Relaxed surfaces of NaSiGeN3 (Cc)

Miller indices refer to the conventional cell with roughly a = 9.7 Å, b = 5.6 Å, c = 5.0 Å, beta = 90.2°. A slab's termination, or an adsorbate's site, needn't be the most stable one. Unless it was free, the lattice is the bulk crystal's, which may come from another functional.

A (110) slab (6 Ge, 18 N, 6 Na and 6 Si atoms), relaxed in r2SCAN+rVV10 with the first 12 atoms held:
36
Lattice="4.9808 0 0 0.0116 5.5894 0 0 0 27.9029" pbc="T T F"
N 3.102 1.343 12.313
Na 3.742 3.7 12.268
Si 1.4 1.792 12.354
N 1.127 3.414 12.703
N 0.612 0.674 13.463
Si 3.89 0.931 13.834
Ge 1.416 4.643 13.963
N 3.22 4.967 14.29
N 3.617 2.037 15.071
Na 1.251 1.8 15.534
Ge 3.906 3.74 15.515
N 0.73 4.185 15.635
Na 3.752 1.073 7.145
N 3.115 4.276 7.49
N 1.028 0.705 7.824
Si 1.601 4.75 7.907
N 0.618 3.561 8.634
Si 3.871 3.81 8.943
Ge 1.41 1.928 9.086
N 3.225 2.206 9.384
N 3.613 4.854 10.262
Ge 3.89 0.987 10.637
N 0.723 1.441 10.761
Na 1.219 4.652 10.792
Na 3.716 0.856 17.027
N 3.119 4.1 17.184
Si 1.408 4.552 17.226
N 1.123 0.597 17.52
N 0.634 3.443 18.357
Si 3.908 3.664 18.702
Ge 1.41 1.775 18.852
N 3.226 2.096 19.11
Ge 4.131 0.793 20.003
N 3.55 4.735 19.97
N 0.773 1.272 20.504
Na 1.301 4.372 20.696

A (010) slab (8 Ge, 24 N, 8 Na and 8 Si atoms), relaxed in r2SCAN+rVV10:
48
Lattice="4.9808 0 0 0.0232 9.6638 0 0 0 24.7287" pbc="T T F"
N 0.744 2.065 7.528
Na 3.807 4.839 7.451
N 0.621 7.648 7.452
Ge 4.097 1.624 7.922
Si 4.107 8.074 7.932
N 3.564 9.627 8.043
N 1.135 4.781 8.165
Na 1.385 9.642 8.425
Ge 1.358 6.471 8.615
Si 1.361 3.208 8.661
N 3.174 6.928 8.79
N 3.083 2.808 8.897
N 0.592 2.839 10.246
Si 3.871 3.225 10.441
N 0.698 6.891 10.356
Ge 3.878 6.461 10.488
Na 3.707 9.649 10.535
N 1.104 9.617 10.939
N 3.561 4.784 10.965
Na 1.227 4.815 11.423
Ge 1.366 1.65 11.45
Si 1.368 8.038 11.491
N 3.183 2.075 11.583
N 3.079 7.652 11.696
N 0.589 7.652 13.032
N 0.692 2.075 13.146
Si 3.859 8.038 13.238
Ge 3.857 1.65 13.278
Na 3.718 4.815 13.305
N 1.07 4.784 13.763
N 3.594 9.617 13.79
Ge 1.388 6.461 14.241
Na 1.217 9.649 14.194
Si 1.381 3.225 14.287
N 3.188 6.891 14.373
N 3.082 2.839 14.483
N 0.593 2.808 15.832
N 0.684 6.928 15.938
Si 3.851 3.208 16.068
Ge 3.848 6.471 16.114
Na 3.875 9.642 16.303
N 3.626 4.781 16.564
N 1.073 9.627 16.686
Ge 1.606 1.624 16.807
Si 1.616 8.074 16.797
N 3.234 2.065 17.201
Na 1.316 4.839 17.278
N 3.112 7.648 17.277

A (111) slab (6 Ge, 18 N, 6 Na and 6 Si atoms), relaxed in r2SCAN+rVV10 with the first 14 atoms held:
36
Lattice="5.5894 0 0 -2.7751 6.9616 0 0 0 24.807" pbc="T T F"
Na 3.762 3.653 10.446
N 0.741 1.488 10.886
Ge 4.71 0.57 11.083
Ge 1.038 4.663 11.71
N 3.482 1.654 11.786
N -0.665 5.177 11.829
N 2.264 6.011 12.107
Si 1.86 1.699 12.229
N 1.486 3.287 12.883
Si -1.771 5.843 12.908
Na -0.897 2.981 13.322
N 1.414 0.508 13.446
Na 3.773 0.085 13.921
N 3.565 4.882 14.361
N 0.73 5.129 7.363
Ge -0.743 4.347 7.791
N 2.09 1.709 8.383
N 3.434 5.122 8.359
Ge 3.751 1.358 8.502
N -0.55 2.612 8.557
Si 1.794 5.226 8.656
Si 1.003 2.442 9.41
N 1.504 6.836 9.409
Na -0.986 6.569 9.735
N 1.382 4.06 9.969
Ge 1.911 4.024 14.543
Ge 1.143 0.987 15.255
N 0.712 5.066 15.337
N 4.964 1.507 15.404
N 2.273 2.458 15.55
Si -0.945 5.163 15.815
Si 3.896 2.563 16.061
N -1.264 6.701 16.465
Na 1.919 6.477 16.801
N -1.363 3.908 16.946
Na 0.938 3.408 17.307

A (110) slab (10 Ge, 30 N, 10 Na and 10 Si atoms), relaxed in r2SCAN+rVV10 with the first 23 atoms held:
60
Lattice="4.9808 0 0 0.0116 5.5894 0 0 0 37.6183" pbc="T T F"
N 3.22 4.967 14.29
N 3.617 2.037 15.071
Na 1.251 1.8 15.534
Ge 3.906 3.74 15.515
N 0.73 4.185 15.635
Na 3.742 0.875 17.125
N 3.114 4.108 17.171
Si 1.412 4.557 17.211
N 1.127 0.59 17.56
N 0.623 3.439 18.321
Si 3.902 3.696 18.691
Ge 1.416 1.818 18.821
N 3.22 2.142 19.148
N 3.629 4.802 19.929
Ge 3.906 0.916 20.373
Na 1.263 4.565 20.392
N 0.73 1.36 20.493
N 3.114 1.283 22.029
Na 3.753 3.64 21.983
Si 1.412 1.732 22.069
N 1.138 3.354 22.418
N 0.623 0.614 23.178
Si 3.902 0.872 23.549
Na 3.751 1.071 7.14
N 3.117 4.282 7.5
N 1.025 0.706 7.818
Si 1.601 4.752 7.911
N 0.619 3.562 8.637
Si 3.871 3.806 8.949
Ge 1.411 1.927 9.08
N 3.227 2.198 9.376
N 3.616 4.841 10.279
Ge 3.892 0.981 10.631
N 0.724 1.442 10.754
Na 1.215 4.638 10.815
N 3.104 1.352 12.303
Si 1.402 1.789 12.345
Na 3.741 3.683 12.299
N 1.117 3.393 12.739
N 0.608 0.661 13.443
Si 3.889 0.933 13.825
Ge 1.416 4.641 13.971
Ge 1.426 4.579 23.687
N 3.23 4.915 24.024
N 3.621 1.996 24.762
Na 1.264 1.752 25.229
Ge 3.921 3.683 25.242
N 0.747 4.107 25.363
Na 3.726 0.806 26.729
N 3.134 4.042 26.909
Si 1.423 4.494 26.949
N 1.137 0.543 27.226
N 0.65 3.388 28.083
Si 3.922 3.604 28.427
Ge 1.424 1.716 28.566
N 3.241 2.034 28.826
Ge 4.144 0.729 29.719
N 3.561 4.672 29.695
N 0.787 1.207 30.216
Na 1.314 4.311 30.42
